Relaxed surfaces of PtV2S7 (C2/m)

Miller indices refer to the conventional cell with roughly a = 13.2 Å, b = 3.3 Å, c = 18.1 Å, beta = 109.2°. A slab's termination, or an adsorbate's site, needn't be the most stable one. Unless it was free, the lattice is the bulk crystal's, which may come from another functional.

A (100) slab (4 Pt, 28 S and 8 V atoms, net moment 0.5 μB), relaxed in r2SCAN+D4:
40
Lattice="3.2856 0 0 0 17.9256 0 0 0 26.2722" pbc="T T F"
S 0 7.302 7.25
S 0 5.289 7.626
S 1.643 1.883 7.973
S 1.643 14.37 8.806
S 0 17.093 8.767
V 1.643 6.523 8.882
Pt 0 2.849 9.373
S 1.643 8.934 9.41
V 1.643 0.533 9.801
S 0 11.379 9.806
S 1.643 4.285 10.182
V 0 15.12 10.277
S 0 6.744 10.575
Pt 1.643 12.803 10.667
V 0 9.153 11.115
S 0 1.314 11.256
S 1.643 16.48 11.334
S 0 13.751 12.079
S 1.643 10.397 12.343
S 1.643 8.368 12.725
S 1.643 5.064 13.547
S 1.643 3.035 13.929
S 0 17.606 14.193
S 1.643 14.877 14.938
S 0 12.117 15.017
V 0 4.279 15.158
Pt 1.643 0.629 15.606
S 0 6.688 15.697
V 0 16.237 15.995
S 1.643 9.147 16.09
S 0 2.053 16.466
V 1.643 12.899 16.471
S 1.643 4.498 16.862
Pt 0 10.582 16.899
V 1.643 6.909 17.39
S 0 14.265 17.506
S 1.643 16.988 17.467
S 1.643 11.548 18.299
S 0 8.143 18.647
S 0 6.129 19.022

A (001) slab (2 Pt, 14 S and 4 V atoms, net moment 0.8 μB), relaxed in r2SCAN+D4 with the first 8 atoms held:
20
Lattice="3.2856 0 0 -1.6428 6.6063 0 0 0 31.3142" pbc="T T F"
S 1.643 5.481 13.667
S 1.643 1.561 13.77
Pt 0 1.284 15.404
S 0 3.606 16.159
S 1.643 0.328 16.806
V 1.643 2.518 17.393
S 1.643 4.585 18.76
S 0 2.021 19.043
S 1.643 1.201 7.22
S 1.643 2.571 8.718
V 0 0.758 8.953
S 0 5.836 9.593
S 0 1.178 11.314
S 1.643 4.441 11.896
V 0 6.219 12.073
V 0 4.109 20.391
S 0 6.249 21.015
S 1.643 3.04 21.671
Pt 1.643 5.274 22.462
S 0 5.281 24.032

A (113) slab (10 Pt, 70 S and 20 V atoms, net moment 1.6 μB), relaxed in r2SCAN+D4:
100
Lattice="6.8075 0 0 3.5379 20.1487 0 0 0 27.1151" pbc="T T F"
S 4.648 10.912 6.707
S 3.75 13.729 7.017
S 4.133 16.852 7.109
S 2.636 0.311 7.348
S 3.508 3.33 7.702
Pt 4.523 18.955 7.757
S 6.665 0.845 7.897
S 4.384 6.2 7.911
S 5.073 9.619 8.215
V 2.702 15.329 8.218
S 8.248 17.32 8.213
V 1.821 2.161 8.438
S 7.276 3.946 8.483
Pt 3.234 8.169 8.495
V 2.547 5.299 8.62
S 7.947 7.047 8.624
V 3.953 11.891 8.583
S 2.148 10.218 8.957
S 7.3 15.707 8.967
S 8.967 13.208 9.273
S 5.49 12.986 9.933
S 3.881 18.546 9.924
S 3.867 15.635 10.054
Pt 6.553 0.586 10.251
S 2.177 1.812 10.533
V 8.71 16.997 10.558
S 5.383 2.597 10.692
S 2.77 4.96 10.74
S 4.456 11.45 10.913
S 7.651 19.124 10.866
V 7.398 3.565 10.959
S 3.614 7.985 10.953
V 1.569 7.13 11.13
S 6.395 5.62 11.18
V 3.429 13.546 11.248
Pt 2.226 9.831 11.304
S 6.847 8.784 11.365
S 6.636 17.543 11.692
S 8.29 12.003 11.794
S 8.394 14.954 11.901
S 6.442 0.223 12.555
S 3.078 17.439 12.587
S 4.858 14.753 12.797
Pt 5.841 2.435 13.011
S 1.25 3.422 13.135
V 8.056 18.787 13.213
S 1.765 6.653 13.318
S 3.506 0.769 13.513
S 4.468 4.272 13.52
V 6.566 5.15 13.491
V 7.513 8.823 13.624
S 2.804 9.701 13.595
S 3.766 13.203 13.602
S 5.507 7.32 13.797
V 2.753 15.335 13.903
S 6.022 10.551 13.98
Pt 8.239 11.538 14.104
S 5.952 19.368 14.318
S 7.732 16.683 14.528
S 7.637 13.75 14.56
S 9.223 19.167 15.214
S 5.789 1.97 15.321
S 4.174 16.578 15.423
S 7.232 5.189 15.75
Pt 5.045 4.142 15.811
V 3.843 0.427 15.867
S 7.684 8.353 15.935
V 5.702 6.843 15.985
S 2.816 2.523 16.203
S 3.657 5.988 16.162
V 6.681 10.407 16.156
S 3.158 14.997 16.249
S 4.501 9.013 16.376
S 8.696 11.376 16.423
S 5.094 12.161 16.582
V 8.907 17.125 16.558
Pt 7.526 13.387 16.864
S 6.943 18.487 17.061
S 1.782 0.987 17.182
S 6.928 15.575 17.191
S 5.112 0.765 17.842
S 3.51 18.414 18.148
S 5.123 3.755 18.158
V 3.318 2.081 18.532
S 6.132 6.926 18.491
V 4.724 8.674 18.495
Pt 4.038 5.804 18.62
S 6.803 10.026 18.632
V 5.45 11.812 18.677
S 2.199 4.354 18.9
S 9.369 16.801 18.902
V 8.107 18.793 18.897
S 2.888 7.773 19.204
S 7.414 13.128 19.218
S 3.764 10.643 19.413
Pt 6.287 15.167 19.358
S 4.636 13.661 19.767
S 6.677 17.27 20.006
S 3.521 0.243 20.098
S 2.623 3.061 20.408

A (20-3) slab (6 Pt, 42 S and 12 V atoms, net moment 1.8 μB), relaxed in r2SCAN+D4:
60
Lattice="3.2856 0 0 -1.6428 21.7359 0 0 0 28.8661" pbc="T T F"
S 0 9.052 7.15
S 1.643 3.075 7.601
S 1.643 15.157 7.973
Pt 1.643 7.818 8.128
S 1.643 0.084 8.217
S 0 6.077 8.247
S 0 12.446 8.244
S 1.643 18.26 8.232
V 0 1.738 8.471
V 0 16.572 8.846
V 1.643 13.398 9.77
S 0 11.684 10.136
S 1.643 17.769 10.197
V 0 6.896 10.324
S 1.643 8.557 10.37
S 0 2.414 10.562
S 0 14.925 10.578
Pt 1.643 0.723 10.676
S 1.643 5.338 11.006
S 1.643 20.97 11.378
S 1.643 13.232 12.361
S 0 7.244 12.799
Pt 0 11.8 13.184
S 0 19.306 13.228
S 1.643 10.111 13.329
S 0 4.002 13.428
S 1.643 16.612 13.412
S 1.643 0.831 13.484
V 1.643 5.648 13.466
V 1.643 20.888 13.929
V 0 17.53 14.937
V 1.643 11.034 15.4
S 0 12.68 15.439
S 1.643 15.851 15.382
S 1.643 0.071 15.454
S 1.643 6.571 15.537
S 1.643 19.112 15.638
Pt 0 4.882 15.682
S 0 9.438 16.067
S 1.643 3.45 16.505
S 0 17.448 17.488
S 1.643 11.345 17.861
Pt 1.643 15.959 18.19
S 0 1.757 18.289
S 0 14.269 18.304
S 1.643 8.125 18.496
V 0 9.786 18.542
S 0 4.998 18.73
S 0 20.649 18.669
V 1.643 3.284 19.097
V 0 0.11 20.021
V 0 14.944 20.396
S 0 4.236 20.623
S 0 10.605 20.619
S 1.643 16.598 20.649
S 0 20.158 20.634
Pt 1.643 8.864 20.738
S 1.643 1.525 20.894
S 1.643 13.607 21.265
S 0 7.63 21.716

A (112) slab (10 Pt, 70 S and 20 V atoms, net moment 1.9 μB), relaxed in r2SCAN+D4:
100
Lattice="6.8075 0 0 -2.4767 18.5945 0 0 0 28.4977" pbc="T T F"
S 1.824 3.464 6.107
S 4.801 10.254 6.636
S 4.527 5.508 7.06
S 4.068 13.019 7.406
V 2.572 4.694 7.525
S 4.04 16.126 7.74
S 1.226 6.381 7.925
Pt 3.405 7.381 7.975
S 5.276 8.83 7.999
V 4.104 11.005 8.632
S 2.286 9.302 8.728
V 2.739 14.346 8.741
S 2.053 0.67 8.815
Pt -2.358 18.001 8.791
S 1.426 16.305 8.962
S 5.594 1.306 9.189
S 2.225 12.095 9.439
S 2.64 3.665 9.499
S 0.488 14.607 9.519
V 0.81 2.146 9.806
S -0.347 4.235 10.05
S 3.562 6.684 10.202
S -1.232 11.849 10.183
V 1.44 5.723 10.436
S 3.896 14.469 10.597
S 0.027 7.427 10.86
S 4.51 10.2 10.883
S 3.843 17.305 10.939
Pt 2.28 8.472 10.974
V 1.891 15.68 11.247
Pt 5.704 0.861 11.526
V 3.457 12.228 11.522
S 1.533 10.535 11.795
S 1.196 1.859 11.906
S 0.797 17.727 11.889
S 4.438 2.759 12.203
S 1.583 13.463 12.293
V -0.323 3.676 12.377
S 1.902 5.064 12.469
S -0.162 16.039 12.51
V 0.771 7.146 13.039
S 5.568 5.682 13.147
S 2.875 7.996 13.205
S 4.913 13.18 13.186
S 3.039 15.902 13.307
S 5.579 0.221 13.762
S 3.845 11.512 13.765
S -0.665 8.783 13.868
Pt 1.532 9.772 14.005
V 1.207 17.142 14.214
V 2.795 13.565 14.284
Pt 4.946 2.34 14.492
S 0.336 3.33 14.63
S 2.633 0.601 14.733
S 0.899 11.892 14.735
S 0.963 14.805 15.191
S 3.604 4.116 15.293
S -0.911 17.527 15.312
S 0.91 6.431 15.35
V 5.708 4.967 15.459
S 4.576 7.048 16.029
S 4.164 14.668 15.988
V -0.006 8.436 16.121
S 2.419 17.244 16.205
S 2.041 9.354 16.294
S 5.283 10.253 16.592
S 3.205 12.98 16.609
S 4.946 1.578 16.703
Pt 0.775 11.252 16.972
V 0.545 18.478 16.976
V 2.111 15.027 17.251
Pt 4.199 3.64 17.524
S 1.968 1.912 17.614
S -0.356 4.686 17.638
S 0.159 13.402 17.559
S 0.106 16.238 17.901
V 5.039 6.39 18.062
S 0.903 0.263 18.315
S 2.917 5.428 18.296
S 0.018 7.878 18.448
V -1.139 9.966 18.692
S 3.838 8.447 18.999
S 3.514 16.099 18.979
S 4.254 0.018 19.058
S 0.885 10.806 19.308
S 2.576 14.402 19.536
S 4.426 11.443 19.682
Pt -0.448 12.706 19.707
S 4.192 2.81 19.77
V 1.263 16.361 19.757
V 2.374 1.108 19.866
S 1.203 3.283 20.499
Pt 3.074 4.731 20.523
S 5.253 5.731 20.573
S -0.038 14.581 20.758
V 3.906 7.418 20.972
S -0.066 17.687 21.092
S 1.951 6.605 21.438
S 1.677 1.858 21.862
S 4.654 8.649 22.39

A (201) slab (6 Pt, 42 S and 12 V atoms, net moment 1.4 μB), relaxed in r2SCAN+D4 with the first 36 atoms held:
60
Lattice="3.2856 0 0 1.6428 21.1075 0 0 0 32.6658" pbc="T T F"
S 1.643 1.394 12.027
S 3.286 9.16 12.556
S 1.643 6.02 12.751
V 1.643 3.512 13.286
S 1.643 11.826 13.339
S 3.286 14.632 13.333
Pt 3.286 7.16 13.955
S 1.643 18.014 14.062
V 1.643 9.49 14.167
S 1.643 20.058 14.309
S 3.286 2.277 14.587
V 3.286 12.846 14.729
S 3.286 4.322 14.834
Pt 1.643 15.176 14.94
S 1.643 7.704 15.563
S 3.286 10.509 15.557
V 3.286 18.823 15.61
S 3.286 16.315 16.145
S 1.643 13.176 16.34
S 3.286 20.942 16.869
S 1.643 18.525 17.303
S 1.643 5.184 17.832
S 3.286 2.045 18.027
S 3.286 7.851 18.615
S 1.643 10.656 18.609
V 1.643 20.644 18.561
Pt 1.643 3.184 19.231
S 3.286 14.038 19.338
V 3.286 5.514 19.443
S 3.286 16.083 19.585
S 3.286 19.409 19.863
V 1.643 8.87 20.005
S 1.643 0.346 20.11
Pt 3.286 11.2 20.216
S 3.286 3.728 20.839
S 1.643 6.534 20.833
S 1.643 13.082 7.442
S 3.286 9.838 7.86
S 3.286 15.77 8.046
S 1.643 18.64 8.054
S 1.643 0.935 8.763
Pt 1.643 11.121 8.767
S 1.643 2.96 9.038
V 3.286 13.489 9.053
V 1.643 16.819 9.42
Pt 3.286 19.159 9.675
V 3.286 1.709 10.346
S 3.286 11.725 10.406
S 1.643 14.531 10.401
S 1.643 20.289 10.877
S 3.286 17.154 11.031
S 3.286 3.832 11.596
V 1.643 14.865 20.885
S 1.643 12.335 21.43
S 3.286 9.193 21.618
S 1.643 17.071 22.087
S 3.286 14.519 22.592
V 3.286 16.657 23.686
S 1.643 17.764 25.094
S 1.643 15.743 25.261

A (312) slab (10 Pt, 70 S and 20 V atoms, net moment 1.1 μB), relaxed in r2SCAN+D4 with the first 34 atoms held:
100
Lattice="8.2421 0 0 0.9574 19.0681 0 0 0 25.877" pbc="T T F"
S 1.629 2.548 10.599
S 7.563 11.097 11.086
V 5.98 12.899 11.117
S 3.77 13.776 11.107
S 5.238 2.276 11.47
V 3.384 3.678 11.482
S 2.003 5.614 11.613
S 5.041 5.465 11.936
V 3.661 7.4 12.066
S 1.806 8.802 12.079
S 4.231 16.371 12.442
V 2.022 17.248 12.432
S 8.681 19.049 12.462
S 2.617 0.207 12.67
S 7.853 17.186 12.749
Pt 1.413 2.191 12.924
S 7.906 3.779 12.927
S 5.415 8.531 12.95
Pt 3.667 10.119 12.953
S 6.426 14.192 13.128
S 2.463 12.102 13.207
S 5.598 12.328 13.415
V 4.015 14.13 13.445
S 1.805 15.007 13.435
S 3.273 3.507 13.798
V 1.419 4.909 13.811
S 8.281 6.845 13.941
S 3.076 6.696 14.264
V 1.696 8.631 14.395
S 8.084 10.033 14.407
S 5.759 1.212 14.791
S 2.267 17.602 14.77
V 8.299 18.479 14.76
S 3.451 9.762 15.278
S 6.499 3.072 6.866
S 0.88 11.102 7.133
S 5.828 6.542 7.449
S 7.814 13.75 7.426
S 0.96 6.043 7.637
V 7.337 5.033 7.779
S 4.414 16.598 7.775
S 7.496 16.819 7.898
Pt 7.72 7.926 8.011
S 3.688 14.725 8.011
S 7.234 1.512 8.069
V 6.051 14.947 8.168
S 3.927 1.319 8.263
S 6.251 9.694 8.405
S 1.005 9.62 8.522
Pt 6.656 18.873 8.478
V 7.721 11.701 8.76
S 5.588 12.574 8.789
S 3.937 4.411 9.207
V 5.382 2.693 9.286
S 7.172 4.324 9.807
S 3.702 7.602 9.76
V 5.508 6.229 9.907
V 3.994 16.036 10.094
S 2.394 17.835 10.13
S 6.294 15.192 10.323
S 5.557 18.026 10.303
S 1.577 15.964 10.394
S 7.329 7.361 10.523
Pt 3.382 0.926 10.572
Pt 5.624 8.937 10.56
S 8.452 12.898 10.622
S 4.372 10.887 10.857
S 0.707 1.423 15.021
Pt 7.698 3.373 15.317
Pt 1.697 11.383 15.305
S 5.827 18.479 15.255
S 5.993 4.948 15.354
S 4.46 15.414 15.483
S 8.722 13.351 15.574
S 7.985 16.185 15.554
S 3.643 13.542 15.747
V 2.043 15.341 15.783
V 7.813 6.081 15.97
S 1.377 4.708 16.118
S 6.149 7.986 16.07
V 7.94 9.617 16.591
S 1.142 7.898 16.67
V 5.601 0.609 17.117
S 8.691 18.804 17.088
S 4.075 2.69 17.355
Pt 7.623 12.504 17.399
S 7.071 2.616 17.472
S 1.153 10.991 17.614
V 8.228 16.431 17.709
S 6.088 10.798 17.808
Pt 5.601 4.384 17.866
S 2.348 16.653 17.866
S 6.783 14.558 17.979
V 5.985 7.276 18.098
S 1.623 14.78 18.102
S 4.12 6.266 18.24
S 7.493 5.767 18.428
S 6.465 17.627 18.451
S 4.199 1.207 18.744
S 6.823 9.238 19.011

A (40-3) slab (8 Pt, 56 S and 16 V atoms, net moment 2 μB), relaxed in r2SCAN+D4:
80
Lattice="3.2856 0 0 1.6428 34.5655 0 0 0 28.3103" pbc="T T F"
S 3.286 6.341 7.255
S 3.286 18.694 7.587
S 3.286 21.849 7.958
S 1.643 31.317 8.139
S 1.643 8.91 8.157
Pt 1.643 20.305 8.258
S 3.286 4.835 8.64
S 1.643 34.281 8.871
V 1.643 6.554 9.042
V 3.286 32.704 9.073
V 3.286 9.821 9.548
S 1.643 11.605 9.696
S 1.643 16.78 9.714
V 3.286 18.484 9.817
S 3.286 7.595 10.417
S 3.286 24.385 10.45
S 3.286 29.13 10.509
S 1.643 19.949 10.595
Pt 1.643 30.782 10.607
S 1.643 2.126 10.746
S 3.286 32.375 11.245
S 1.643 5.333 11.334
S 1.643 10.34 11.281
S 3.286 14.577 11.272
Pt 3.286 3.687 11.415
S 1.643 26.89 11.464
S 3.286 22.873 11.823
V 1.643 16.016 12.076
S 3.286 17.74 12.207
V 1.643 24.569 12.248
V 3.286 28.013 12.802
S 3.286 0.282 12.923
V 1.643 1.98 13.012
S 1.643 29.727 13.051
S 3.286 25.651 13.578
Pt 3.286 14.327 13.693
S 3.286 3.439 13.807
S 1.643 7.899 13.758
S 1.643 12.676 13.8
S 1.643 20.131 13.972
S 1.643 15.892 14.339
S 1.643 23.347 14.51
S 3.286 32.584 14.503
Pt 3.286 21.696 14.617
S 1.643 28.124 14.552
S 3.286 10.372 14.733
S 1.643 6.295 15.259
V 1.643 34.043 15.298
S 1.643 1.175 15.387
V 3.286 8.01 15.508
V 1.643 11.454 16.062
S 3.286 18.283 16.103
V 1.643 20.007 16.234
S 3.286 13.15 16.487
S 1.643 9.133 16.847
Pt 3.286 32.336 16.895
S 3.286 21.446 17.038
S 1.643 25.683 17.029
S 1.643 30.69 16.977
S 3.286 3.648 17.066
S 1.643 33.897 17.565
Pt 1.643 5.241 17.703
S 1.643 16.074 17.716
S 3.286 6.893 17.801
S 3.286 11.638 17.86
S 3.286 28.428 17.893
V 3.286 17.538 18.494
S 1.643 19.243 18.597
S 1.643 24.418 18.614
V 3.286 26.202 18.763
V 3.286 3.319 19.238
V 1.643 29.469 19.269
S 1.643 1.742 19.439
S 3.286 31.188 19.67
Pt 1.643 15.718 20.053
S 1.643 4.706 20.172
S 1.643 27.113 20.153
S 3.286 14.174 20.352
S 3.286 17.329 20.723
S 3.286 29.682 21.056

A (40-1) slab (8 Pt, 56 S and 16 V atoms, net moment 1.8 μB), relaxed in r2SCAN+D4 with the first 48 atoms held:
80
Lattice="3.2856 0 0 1.6428 34.1738 0 0 0 31.1695" pbc="T T F"
Pt 3.286 18.707 11.711
S 3.286 14.997 11.843
S 3.286 5.115 12.148
S 1.643 20.275 12.251
S 3.286 22.769 12.253
S 1.643 12.271 12.384
V 3.286 25.23 12.388
S 3.286 30 12.464
V 1.643 16.544 12.603
S 3.286 3.188 12.877
S 1.643 26.665 13.385
V 3.286 13.31 13.659
S 3.286 34.027 13.797
V 1.643 4.623 13.874
S 3.286 17.583 13.878
S 1.643 7.084 14.008
S 3.286 9.579 14.011
S 1.643 24.739 14.113
S 1.643 14.857 14.419
Pt 1.643 11.146 14.551
Pt 3.286 1.08 14.97
S 1.643 31.543 15.102
S 1.643 21.662 15.407
S 1.643 2.648 15.51
S 3.286 5.142 15.512
V 3.286 7.603 15.646
S 3.286 28.817 15.643
S 3.286 12.373 15.723
V 3.286 33.091 15.861
S 1.643 19.735 16.135
S 1.643 9.038 16.644
V 1.643 29.856 16.918
S 3.286 16.4 17.056
V 3.286 21.17 17.133
S 1.643 34.13 17.136
S 3.286 23.631 17.267
S 1.643 26.125 17.269
S 1.643 7.112 17.372
S 3.286 31.404 17.677
Pt 3.286 27.693 17.81
Pt 1.643 17.627 18.228
S 1.643 13.917 18.36
S 1.643 4.035 18.666
S 3.286 19.195 18.768
S 1.643 21.689 18.771
S 3.286 11.191 18.901
V 1.643 24.15 18.905
S 1.643 28.92 18.982
S 3.286 1.007 7.331
Pt 1.643 2.231 8.573
S 3.286 32.594 8.552
S 3.286 3.771 8.891
S 3.286 22.764 8.88
S 1.643 29.939 9.136
V 1.643 34.125 9.306
S 3.286 20.84 9.584
V 3.286 30.966 10.422
S 1.643 17.491 10.534
S 1.643 1 10.592
V 1.643 22.264 10.617
S 1.643 24.728 10.746
S 3.286 27.209 10.722
S 1.643 32.508 11.211
Pt 1.643 28.776 11.279
V 3.286 15.467 19.113
S 1.643 2.218 19.566
S 3.286 25.576 19.933
V 1.643 12.252 20.184
S 1.643 16.498 20.399
V 3.286 3.771 20.455
S 3.286 6.147 20.55
S 1.643 8.55 20.568
S 3.286 23.65 20.641
S 3.286 13.795 20.93
Pt 3.286 10.109 21.082
S 1.643 4.039 22.098
V 1.643 6.56 22.219
S 1.643 11.33 22.259
S 3.286 7.991 23.247
S 3.286 6.068 23.95

A (20-1) slab (4 Pt, 28 S and 8 V atoms, net moment 1.1 μB), relaxed in r2SCAN+D4 with the first 18 atoms held:
40
Lattice="3.2856 0 0 1.6428 16.8647 0 0 0 29.8714" pbc="T T F"
V 1.643 1.584 12.121
S 3.286 14.214 12.732
S 3.286 2.85 13.171
V 1.643 15.48 13.782
S 1.643 7.148 13.883
S 1.643 0.28 14.229
S 1.643 11.887 14.848
S 1.643 5.398 14.97
Pt 3.286 13.529 15.075
S 3.286 9.439 15.328
V 3.286 6.999 15.671
S 1.643 14.96 15.988
S 3.286 2.304 16.518
V 1.643 10.265 16.835
S 1.643 7.825 17.178
Pt 1.643 3.734 17.431
S 3.286 11.866 17.536
S 3.286 5.377 17.658
S 3.286 6.891 7.207
S 3.286 5.169 8.316
S 1.643 9.266 8.535
V 1.643 6.792 9.005
S 1.643 2.112 9.915
V 3.286 9.932 10.057
S 3.286 7.588 10.538
S 1.643 11.668 10.497
Pt 3.286 3.541 10.837
S 1.643 5.174 11.038
S 1.643 16.781 11.679
S 1.643 10.165 11.854
S 1.643 0.094 18.233
S 3.286 10.12 18.626
V 3.286 1.761 18.71
S 1.643 14.46 19.355
S 1.643 3.021 19.767
V 3.286 15.739 20.414
S 3.286 0.523 20.856
S 3.286 12.074 21.564
Pt 1.643 13.647 21.576
S 3.286 15.09 22.555
